Relaxed crystal structures

LaFeSi (P4/nmm), no spin, relaxed in r2SCAN+rVV10:
{"group": "P4/nmm", "origin": 2, "cell": {"a": 4.069, "c": 7.139}, "sites": [["Fe", "2a", 0.75, 0.25, 0], ["La", "2c", 0.25, 0.25, 0.6918], ["Si", "2c", 0.25, 0.25, 0.1528]]}

TiFe5Si2 (R-3m), relaxed in r2SCAN+rVV10:
{"group": "R-3m", "cell": {"a": 3.947, "c": 19.386}, "sites": [["Ti", "3a", 0, 0, 0], ["Fe", "3b", 0, 0, 0.5], ["Fe", "6c", 0, 0, 0.1252], ["Fe", "6c", 0, 0, 0.376], ["Si", "6c", 0, 0, 0.249]]}

Fe2BeSi2 (P4/mmm), relaxed in r2SCAN+rVV10:
{"group": "P4/mmm", "cell": {"a": 2.718, "c": 7.534}, "sites": [["Be", "1a", 0, 0, 0], ["Fe", "2h", 0.5, 0.5, 0.1691], ["Si", "2g", 0, 0, 0.3433]]}

FeSi2 (P4/mmm), relaxed in r2SCAN+rVV10:
{"group": "P4/mmm", "cell": {"a": 2.678, "c": 5.099}, "sites": [["Fe", "1a", 0, 0, 0], ["Si", "2h", 0.5, 0.5, 0.2711]]}

TiFe7Si2 (R-3m), relaxed in r2SCAN+rVV10:
{"group": "R-3m", "cell": {"a": 3.966, "c": 24.539}, "sites": [["Ti", "3a", 0, 0, 0], ["Fe", "3b", 0, 0, 0.5], ["Fe", "6c", 0, 0, 0.1006], ["Fe", "6c", 0, 0, 0.2], ["Fe", "6c", 0, 0, 0.2997], ["Si", "6c", 0, 0, 0.3995]]}

Fe2Si3 (P4/mmm), relaxed in r2SCAN+rVV10:
{"group": "P4/mmm", "cell": {"a": 2.689, "c": 7.844}, "sites": [["Si", "1a", 0, 0, 0], ["Fe", "2h", 0.5, 0.5, 0.1774], ["Si", "2g", 0, 0, 0.3508]]}

Fe4AlSi5 (Pmma), relaxed in r2SCAN+rVV10:
{"group": "Pmma", "cell": {"a": 5.402, "b": 5.413, "c": 7.964}, "sites": [["Fe", "8l", 0.998, 0.2546, 0.1727], ["Al", "2e", 0.25, 0, 0.3587], ["Si", "2e", 0.25, 0, 0.663], ["Si", "2e", 0.25, 0, 1.003], ["Si", "2f", 0.25, 0.5, 0.3472], ["Si", "2f", 0.25, 0.5, 0.6515], ["Si", "2f", 0.25, 0.5, -0.0002]]}
